Relaxed structures: I41/amd TiO2(112) on I4mm BaSrTi2O6(110) [perovskite (100)]

1 cell of TiO2(112) on 1 of BaSrTi2O6(110), with [11-1] along [1-11]; the film is strained by +4.5% and +2.4% in the plane and −3.9% along its normal. The learned potential PET-MAD placed the film on the substrate, for up to three pairs of terminations. DFT then relaxed up to 6 Å on each side of the interface, with the rest of the substrate held and the rest of the film rigid, and the same atoms of each slab alone.

The strained slab of I41/amd TiO2(112) alone (32 O and 16 Ti atoms), relaxed in r2SCAN+rVV10:
48
Lattice="5.5915 0 0 -0.0288 5.5914 0 0 0 30.72" pbc="T T F"
O 2.354 0.889 6.619
O 5.147 2.029 6.622
Ti 0.818 1.02 7.58
Ti 3.615 1.89 7.585
O 4.468 0.667 8.55
O 1.662 2.239 8.554
O 3.784 3.532 8.768
O 0.978 4.969 8.765
Ti 2.088 3.678 9.767
Ti 4.883 4.825 9.765
O 0.307 3.515 10.683
O 3.096 4.988 10.682
O 5.221 0.698 11.092
O 2.414 2.221 11.096
Ti 3.46 0.811 12.001
Ti 0.659 2.099 11.992
O 1.701 0.71 12.914
O 4.493 2.188 12.923
O 0.961 3.523 13.321
O 3.751 4.995 13.328
Ti 4.79 3.607 14.244
Ti 1.989 4.895 14.234
O 3.031 3.505 15.157
O 0.231 4.984 15.165
O 2.32 0.727 15.563
O 5.109 2.199 15.57
Ti 0.557 0.811 16.486
Ti 3.347 2.099 16.477
O 4.389 0.71 17.399
O 1.589 2.188 17.408
O 3.649 3.523 17.805
O 0.847 4.995 17.812
Ti 1.887 3.607 18.728
Ti 4.677 4.895 18.719
O 0.143 3.486 19.626
O 2.928 5.013 19.627
O 5.049 0.714 20.038
O 2.245 2.201 20.037
Ti 0.473 2.01 20.95
Ti 3.271 0.903 20.951
O 1.573 0.718 21.933
O 4.357 2.197 21.93
O 0.89 3.436 22.193
O 3.673 5.07 22.19
Ti 4.558 3.841 23.122
Ti 1.763 4.667 23.127
O 3.029 3.652 24.091
O 0.227 4.856 24.089

The interface (5 Ba, 62 O, 5 Sr and 26 Ti atoms), relaxed in r2SCAN+rVV10:
98
Lattice="5.5915 0 0 -0.0288 5.5914 0 0 0 51.2" pbc="T T F"
O 4.052 1.434 6.841
O 1.283 1.476 6.848
O 1.266 4.208 6.835
O 4.03 4.243 6.853
Ti 2.86 0.031 6.954
Ti 0.058 2.826 6.951
Sr 2.801 2.83 8.674
O 2.731 0.041 8.812
Ba 5.584 0.033 8.755
O 5.5 2.837 8.811
Ti 2.847 0.021 10.804
O 1.295 1.446 10.796
O 4.103 1.434 10.778
Ti 0.035 2.815 10.804
O 1.291 4.231 10.793
O 4.088 4.255 10.784
O 2.739 0.049 12.75
Sr 5.584 0.007 12.75
Ba 2.758 2.819 12.75
O 5.528 2.852 12.75
O 1.331 1.457 14.722
O 4.134 1.45 14.727
Ti -0.013 2.795 14.722
O 1.324 4.246 14.716
O 4.112 4.253 14.722
Ti 2.768 5.59 14.722
Ba 5.568 0.024 16.693
O 2.747 0.056 16.693
Sr 2.774 2.803 16.693
O 5.521 2.845 16.693
O 1.331 1.457 18.665
O 4.134 1.45 18.66
Ti -0.013 2.795 18.665
O 1.324 4.246 18.67
O 4.112 4.253 18.665
Ti 2.768 5.59 18.665
O 2.735 0.031 20.608
Sr 5.586 0.008 20.631
Ba 2.758 2.82 20.616
O 5.536 2.86 20.608
O 1.35 1.44 22.598
O 4.161 1.417 22.57
O 1.338 4.225 22.648
O 4.132 4.235 22.629
Ti 2.802 0.013 22.674
Ti 5.573 2.794 22.672
Sr 2.773 2.794 24.352
Ba 0 0.02 24.563
O 2.772 0.105 24.553
O 5.487 2.764 24.555
O 2.015 3.329 26.796
O 4.804 4.559 26.918
Ti 0.453 3.408 27.772
Ti 3.24 4.357 27.829
O 4.091 3.076 28.718
O 1.297 4.6 28.774
O 0.613 1.774 28.937
O 3.408 0.368 28.984
Ti 1.731 0.497 29.993
Ti 4.531 1.674 29.985
O 5.532 0.347 30.883
O 2.724 1.829 30.88
O 4.827 3.121 31.284
O 2.022 4.651 31.308
Ti 3.065 3.234 32.215
Ti 0.263 4.522 32.206
O 1.306 3.132 33.129
O 4.097 4.611 33.137
O 0.594 0.354 33.535
O 3.384 1.826 33.542
Ti 1.622 1.726 34.448
Ti 4.423 0.438 34.458
O 2.664 0.337 35.371
O 5.456 1.815 35.38
O 1.924 3.15 35.777
O 4.714 4.622 35.784
Ti 0.161 3.234 36.7
Ti 2.951 4.522 36.691
O 3.994 3.132 37.614
O 1.194 4.611 37.622
O 3.283 0.354 38.02
O 0.481 1.826 38.027
Ti 1.52 0.438 38.943
Ti 4.31 1.726 38.933
O 5.368 0.318 39.84
O 2.562 1.844 39.842
O 4.654 3.136 40.252
O 1.849 4.624 40.251
Ti 2.875 3.326 41.165
Ti 0.078 4.433 41.164
O 1.178 3.141 42.147
O 3.962 4.62 42.144
O 0.523 0.267 42.407
O 3.306 1.901 42.404
Ti 4.191 0.672 43.337
Ti 1.396 1.499 43.341
O 2.662 0.484 44.305
O 5.452 1.688 44.303
